Relaxed point defects in As2O5 (P212121)

Each is one defect in a periodic cell, named by the atoms that it adds and removes. Nearby atoms may have rearranged, and its site needn't be the most stable one. Unless it was free, the lattice is the bulk crystal's, which may come from another functional.

One interstitial H atom (As24HO60, charge +1), loosely relaxed in r2SCAN+rVV10:
85
Lattice="-4.6367 8.3884 0 -4.6367 0 -8.6885 -9.2735 -8.3884 0" pbc="T T T"
O -14.108 -4.193 -8.455
O -9.507 -4.156 -8.49
O -9.478 4.193 -8.512
O -16.625 -2.715 -8.432
O -11.961 -2.699 -8.372
O -11.994 5.701 -8.41
As -15.674 -1.296 -7.837
As -11.028 -1.274 -7.812
As -6.398 -1.287 -7.837
O -14.799 0.187 -7.17
O -10.15 0.198 -7.152
O -5.508 0.195 -7.164
As -14.42 -3.941 -6.797
As -9.748 -3.908 -6.827
As -9.779 4.441 -6.84
O -10.868 -5.157 -6.592
O -14.931 -2.342 -6.51
O -10.254 -2.317 -6.502
O -12.298 -0.992 -6.507
O -7.65 -0.991 -6.514
O -12.91 1.865 -6.52
O -8.255 1.854 -6.513
O -10.879 3.204 -6.547
O -6.247 3.209 -6.525
O -10.26 6.05 -6.547
O -7.668 7.41 -6.512
O -12.968 -6.484 -6.435
As -8.747 0.247 -6.212
As -13.393 0.254 -6.235
As -4.126 0.259 -6.2
O -8.377 -4.001 -5.855
O -8.395 4.379 -5.873
O -13.036 -3.999 -5.808
As -12.04 -5.441 -5.273
As -12.125 2.902 -5.214
As -7.511 2.909 -5.217
O -11.183 -6.862 -4.658
O -11.17 1.496 -4.661
O -6.492 1.514 -4.668
O -13.677 0.014 -4.565
O -9.004 0.022 -4.538
O -4.374 0.053 -4.515
O -11.291 -4.213 -4.157
O -8.857 -5.71 -4.05
O -11.336 4.159 -4.148
O -6.71 4.156 -4.148
O -8.84 2.673 -4.031
O -4.198 2.709 -3.941
As -9.803 -7.122 -3.495
As -9.825 1.276 -3.486
As -5.268 1.203 -3.425
H -3.948 3.181 -3.081
O -6.102 8.205 -2.858
O -10.709 -0.208 -2.838
O -6.129 -0.242 -2.819
As -10.992 -4.452 -2.481
As -6.439 -4.456 -2.476
As -6.506 3.931 -2.47
O -10.58 -6.073 -2.184
O -5.371 -3.193 -2.171
O -12.614 -1.878 -2.202
O -3.33 -1.863 -2.181
O -13.205 0.963 -2.171
O -10.597 2.322 -2.182
O -5.989 2.322 -2.161
O -5.37 5.144 -2.191
O -9.988 -3.176 -2.126
O -7.96 -1.886 -2.148
O -8.582 0.98 -2.147
O -3.977 0.963 -2.136
As -12.105 -0.278 -1.89
As -2.836 -0.261 -1.875
As -7.516 -0.277 -1.839
O -3.237 3.984 -1.698
O -7.845 -4.394 -1.531
O -7.888 3.995 -1.523
As -4.101 -2.893 -0.865
As -4.098 5.478 -0.887
As -8.686 -2.925 -0.822
O -9.647 -1.519 -0.265
O -5.035 -1.485 -0.291
O -5.046 6.878 -0.321
O -11.826 -0.048 -0.22
O -7.195 -0.019 -0.187
O -2.541 -0.014 -0.213

One interstitial H atom (As24HO60, charge -1), loosely relaxed in r2SCAN+rVV10:
85
Lattice="-4.6367 8.3884 0 -4.6367 0 -8.6885 -9.2735 -8.3884 0" pbc="T T T"
O -11.923 5.652 -8.453
O -14.051 -4.162 -8.362
O -9.48 -4.168 -8.421
O -16.567 -2.695 -8.422
O -11.906 -2.685 -8.41
O -9.466 4.193 -8.401
H -13.285 -7.588 -8.1
As -10.999 -1.242 -7.879
As -15.674 -1.263 -7.817
As -6.446 -1.303 -7.792
O -14.792 0.255 -7.214
O -10.183 0.266 -7.227
As -9.781 -3.866 -6.765
O -5.841 0.058 -6.837
As -9.812 4.456 -6.753
As -14.386 -3.864 -6.711
O -7.917 -1.101 -6.695
O -12.311 -0.927 -6.604
As -4.143 0.465 -6.643
O -7.674 7.496 -6.591
O -14.941 -2.269 -6.47
O -10.295 -2.263 -6.505
O -12.943 1.923 -6.513
O -8.26 1.9 -6.548
O -10.885 3.189 -6.484
O -6.264 3.31 -6.489
O -10.39 6.01 -6.451
O -12.999 -6.22 -6.428
O -10.9 -5.062 -6.443
As -13.405 0.3 -6.266
As -8.767 0.292 -6.292
O -8.38 -3.956 -5.816
O -8.419 4.418 -5.796
O -13.052 -3.826 -5.672
As -12.156 2.921 -5.183
As -7.512 2.946 -5.185
As -12.172 -5.384 -5.114
O -4.318 0.207 -4.809
O -11.217 1.49 -4.651
O -6.584 1.547 -4.654
O -11.187 -6.816 -4.625
O -13.679 0.035 -4.602
O -9.026 0.024 -4.628
O -8.906 2.671 -4.062
O -11.355 4.149 -4.093
O -6.742 4.17 -4.065
O -8.86 -5.702 -4.01
O -11.321 -4.181 -4.034
O -4.224 2.763 -3.921
As -5.132 1.238 -3.634
As -9.839 -7.12 -3.502
As -9.829 1.24 -3.53
O -10.721 -0.281 -2.961
O -6.067 -0.276 -3.012
O -6.066 8.15 -2.884
As -11.065 -4.493 -2.377
As -6.44 -4.521 -2.432
As -6.417 3.833 -2.418
O -3.94 0.876 -2.251
O -12.634 -1.933 -2.189
O -7.938 -1.93 -2.185
O -13.197 0.909 -2.202
O -8.576 0.888 -2.228
O -10.599 2.248 -2.176
O -5.962 2.213 -2.197
O -7.941 6.439 -2.209
O -10.566 -6.104 -2.126
O -5.333 -3.288 -2.142
O -9.984 -3.245 -2.056
O -5.369 5.115 -2.071
As -12.085 -0.337 -1.967
As -7.415 -0.317 -1.99
As -2.826 -0.335 -1.932
O -7.825 -4.435 -1.466
O -7.833 3.914 -1.482
O -3.199 3.952 -1.447
As -4.051 -2.966 -0.858
As -8.68 -2.922 -0.799
As -4.077 5.451 -0.8
O -11.657 -0.048 -0.357
O -4.977 -1.522 -0.317
O -2.492 -0.054 -0.284
O -7.112 -0.03 -0.331
O -9.589 -1.519 -0.215
O -4.977 6.879 -0.174
